Relaxed point defects in Cu2ZnSiTe4 (I-4)

Each is one defect in a periodic cell, named by the atoms that it adds and removes. Nearby atoms may have rearranged, and its site needn't be the most stable one. Unless it was free, the lattice is the bulk crystal's, which may come from another functional.

Cu in place of one Zn atom (Cu33Si16Te64Zn15, charge -1), relaxed in r2SCAN:
128
Lattice="0 -11.9708 -11.8681 -11.9708 0 -11.8681 11.9708 0 -11.8681" pbc="T T T"
Zn 2.978 -11.958 -32.618
Cu 0.002 -8.978 -32.625
Te 1.442 -10.452 -31.117
Si 5.983 -11.964 -29.662
Si -0.039 -11.948 -29.641
Cu -2.967 -9 -29.639
Cu 2.972 -8.953 -29.639
Si 0.044 -6.007 -29.642
Te -1.474 -10.484 -28.152
Te 4.456 -10.522 -28.201
Te 1.477 -7.474 -28.153
Cu -8.974 -11.97 -26.704
Cu -2.985 -11.955 -26.722
Cu 2.975 -11.959 -26.682
Zn -5.967 -8.979 -26.7
Cu 0.004 -8.982 -26.704
Zn 5.971 -8.974 -26.699
Cu -2.963 -6.001 -26.683
Cu 2.982 -6.001 -26.721
Zn -0.001 -3.009 -26.703
Te -1.493 -7.506 -25.25
Te -4.433 -10.493 -25.197
Te 1.504 -10.451 -25.25
Te 7.529 -10.495 -25.205
Te 4.436 -7.462 -25.198
Te 1.549 -4.521 -25.204
Cu 0.021 -11.947 -23.751
Si 2.972 -9.014 -23.765
Si -2.967 -8.94 -23.767
Cu -5.981 -11.963 -23.726
Cu 5.983 -11.969 -23.729
Si 8.978 -8.981 -23.732
Cu -5.979 -5.984 -23.729
Cu -0.02 -6.006 -23.749
Cu 5.982 -5.99 -23.726
Si -2.991 -2.997 -23.733
Cu 0.001 0.001 -23.724
Te -7.465 -10.43 -22.265
Te -1.476 -10.423 -22.288
Te 4.514 -10.426 -22.269
Te 10.497 -10.428 -22.264
Te -4.51 -7.531 -22.269
Te 1.481 -7.535 -22.285
Te 7.467 -7.526 -22.264
Te -1.468 -4.45 -22.278
Te 4.509 -4.441 -22.269
Te 1.478 -1.542 -22.265
Zn -2.982 -11.956 -20.779
Zn 2.997 -11.97 -20.775
Cu -5.989 -8.975 -20.766
Cu 0 -8.977 -20.782
Cu 5.99 -8.981 -20.765
Zn -8.976 -5.98 -20.758
Zn -2.996 -5.986 -20.776
Zn 2.986 -5.998 -20.777
Cu -0.001 -2.997 -20.771
Zn -2.991 -0.006 -20.757
Zn 8.997 -5.998 -20.749
Te -4.536 -10.454 -19.272
Te 1.45 -10.45 -19.275
Te 7.443 -10.45 -19.261
Te -7.438 -7.507 -19.261
Te -1.447 -7.504 -19.275
Te 4.541 -7.502 -19.271
Te 10.536 -7.504 -19.25
Te -4.533 -4.467 -19.268
Te 1.453 -4.47 -19.271
Te 7.437 -4.471 -19.27
Te -1.446 -1.524 -19.27
Te 4.539 -1.514 -19.269
Cu -2.994 -8.975 -17.799
Cu 2.995 -8.977 -17.799
Si -5.988 -5.984 -17.805
Si -0.002 -5.984 -17.806
Si 5.992 -5.99 -17.794
Cu -8.976 -2.994 -17.796
Cu -2.992 -2.989 -17.795
Cu 2.99 -2.987 -17.794
Te -1.517 -10.52 -16.339
Te 4.473 -10.517 -16.338
Te -4.471 -7.437 -16.338
Te 1.52 -7.434 -16.338
Te 7.519 -7.435 -16.335
Te -7.504 -4.538 -16.335
Te -1.516 -4.533 -16.334
Te 4.47 -4.53 -16.337
Te 10.459 -4.542 -16.345
Te 7.506 -1.455 -16.338
Te -4.466 -1.447 -16.336
Te 1.515 -1.442 -16.342
Zn 0.001 -8.977 -14.832
Cu -2.995 -5.985 -14.835
Cu 2.994 -5.981 -14.833
Zn -5.986 -2.992 -14.839
Zn 0.003 -2.976 -14.833
Zn 5.991 -2.996 -14.821
Cu 8.98 -0.003 -14.833
Te 1.547 -10.496 -13.333
Te -1.542 -7.459 -13.332
Te 4.447 -7.46 -13.337
Te -4.444 -4.511 -13.333
Te 1.544 -4.505 -13.333
Te 7.542 -4.518 -13.337
Te -7.524 -1.473 -13.333
Te -1.547 -1.463 -13.337
Te 4.44 -1.471 -13.338
Te 10.433 -1.479 -13.333
Si 2.996 -8.974 -11.865
Cu 0.003 -5.983 -11.856
Si -8.983 -2.994 -11.872
Si -2.987 -2.989 -11.873
Si 2.997 -2.987 -11.866
Te 1.477 -7.527 -10.396
Te -1.476 -4.443 -10.399
Te 4.514 -4.445 -10.405
Te -4.506 -1.543 -10.401
Te 1.473 -1.536 -10.411
Te 7.461 -1.541 -10.404
Cu -5.984 -2.992 -8.899
Cu 0.004 -2.989 -8.904
Cu 5.986 -2.992 -8.901
Te 1.451 -4.462 -7.404
Te -1.447 -1.513 -7.406
Te 4.536 -1.518 -7.401
Cu -2.986 -2.995 -5.928
Si 0.005 0.001 -5.938
Si 5.99 0 -5.937
Te 1.518 -1.451 -4.467

One Cu vacancy (Cu31Si16Te64Zn16, charge -1), relaxed in r2SCAN:
127
Lattice="0 -11.9708 -11.8681 -11.9708 0 -11.8681 11.9708 0 -11.8681" pbc="T T T"
Te 1.451 -10.46 -31.165
Cu -2.986 -8.984 -29.68
Cu 2.988 -8.99 -29.679
Te -1.513 -10.526 -28.216
Te 4.47 -10.522 -28.211
Te 1.518 -7.443 -28.215
Zn -0.001 -8.98 -26.706
Zn 5.993 -8.993 -26.691
Cu 2.985 -5.99 -26.702
Te -4.443 -10.501 -25.206
Te 1.545 -10.499 -25.204
Te 7.536 -10.492 -25.191
Te -1.543 -7.462 -25.205
Te 4.439 -7.466 -25.208
Te 1.548 -4.511 -25.199
Si -2.995 -8.98 -23.739
Si 2.993 -8.98 -23.731
Si 8.985 -8.981 -23.699
Cu -5.985 -5.987 -23.716
Cu -0.001 -5.983 -23.729
Si 2.986 -2.998 -23.699
Te 10.522 -10.456 -22.359
Te 1.451 -1.523 -22.358
Te -7.468 -10.423 -22.275
Te -1.477 -10.431 -22.269
Te 4.513 -10.433 -22.268
Te -4.509 -7.535 -22.263
Te 1.473 -7.53 -22.266
Te 7.443 -7.516 -22.273
Te 4.527 -4.464 -22.273
Te -1.488 -4.444 -22.279
Zn 9.014 -11.931 -20.816
Cu -5.988 -8.989 -20.767
Cu -0.003 -8.982 -20.761
Cu 5.984 -8.977 -20.763
Zn -2.985 -5.987 -20.769
Zn 2.999 -5.984 -20.764
Zn 8.973 -5.996 -20.766
Cu 0.025 -2.97 -20.817
Cu 5.985 -3 -20.765
Zn 2.961 -0.047 -20.821
Te -4.533 -10.455 -19.259
Te 1.446 -10.458 -19.258
Te 7.44 -10.463 -19.281
Te -7.433 -7.505 -19.272
Te -1.451 -7.509 -19.257
Te 4.53 -7.511 -19.257
Te 10.534 -7.518 -19.289
Te -4.538 -4.474 -19.272
Te 1.44 -4.459 -19.287
Te 7.441 -4.468 -19.26
Te -1.447 -1.519 -19.293
Te 4.532 -1.514 -19.281
Si 5.984 -11.963 -17.802
Cu -2.987 -8.99 -17.774
Cu 2.988 -8.987 -17.779
Si -5.987 -5.988 -17.8
Si 0.011 -5.985 -17.804
Si 5.986 -5.988 -17.802
Si 11.961 -5.991 -17.805
Cu -8.989 -2.99 -17.775
Cu -2.989 -2.988 -17.809
Cu 2.988 -2.991 -17.809
Cu 8.98 -2.99 -17.781
Si 0.002 -0.002 -17.829
Si 5.987 -0.013 -17.801
Te -1.511 -10.526 -16.305
Te 4.459 -10.534 -16.317
Te -4.471 -7.437 -16.331
Te 1.511 -7.44 -16.327
Te 7.508 -7.447 -16.349
Te -7.502 -4.54 -16.329
Te -1.517 -4.535 -16.345
Te 4.466 -4.53 -16.347
Te 10.459 -4.537 -16.328
Te -4.47 -1.455 -16.343
Te 1.516 -1.45 -16.347
Te 7.513 -1.444 -16.318
Cu 2.961 -11.945 -14.786
Zn 0.045 -9.008 -14.781
Zn 5.982 -8.975 -14.834
Cu -2.988 -5.987 -14.835
Cu 2.995 -5.984 -14.84
Cu 8.975 -5.991 -14.84
Zn -5.992 -2.984 -14.823
Zn 0.001 -2.994 -14.838
Zn 5.99 -3 -14.832
Zn 11.922 -2.967 -14.78
Cu -2.993 -0.002 -14.842
Cu 2.993 -0.002 -14.84
Cu 9.006 -0.034 -14.784
Te -1.549 -7.466 -13.331
Te 4.468 -7.434 -13.338
Te -4.439 -4.511 -13.34
Te 1.544 -4.513 -13.337
Te 7.505 -4.541 -13.337
Te -7.537 -1.485 -13.324
Te -1.544 -1.477 -13.336
Te 4.444 -1.476 -13.336
Te 1.535 -10.503 -13.246
Te 10.435 -1.473 -13.244
Si 3.004 -8.972 -11.906
Cu -5.985 -5.988 -11.874
Cu 0 -5.992 -11.862
Si -2.994 -2.995 -11.865
Si 2.994 -2.995 -11.87
Si 8.966 -3.003 -11.904
Cu -5.995 -0.001 -11.86
Cu 0 -0.002 -11.861
Cu 5.994 -0.004 -11.858
Te 1.49 -7.531 -10.411
Te -1.475 -4.447 -10.401
Te 4.51 -4.441 -10.396
Te 7.468 -1.554 -10.403
Te -4.514 -1.543 -10.4
Te 1.477 -1.545 -10.4
Cu -0.023 -9.007 -8.953
Zn 2.986 -5.989 -8.902
Cu -0.002 -2.995 -8.894
Cu 5.985 -2.988 -8.897
Zn -2.994 -0.004 -8.892
Zn 2.994 -0.001 -8.891
Te 1.45 -4.469 -7.393
Te -1.447 -1.519 -7.39
Te 4.532 -1.523 -7.388
Si -0.001 -0.002 -5.907
Te 1.508 -1.453 -4.438
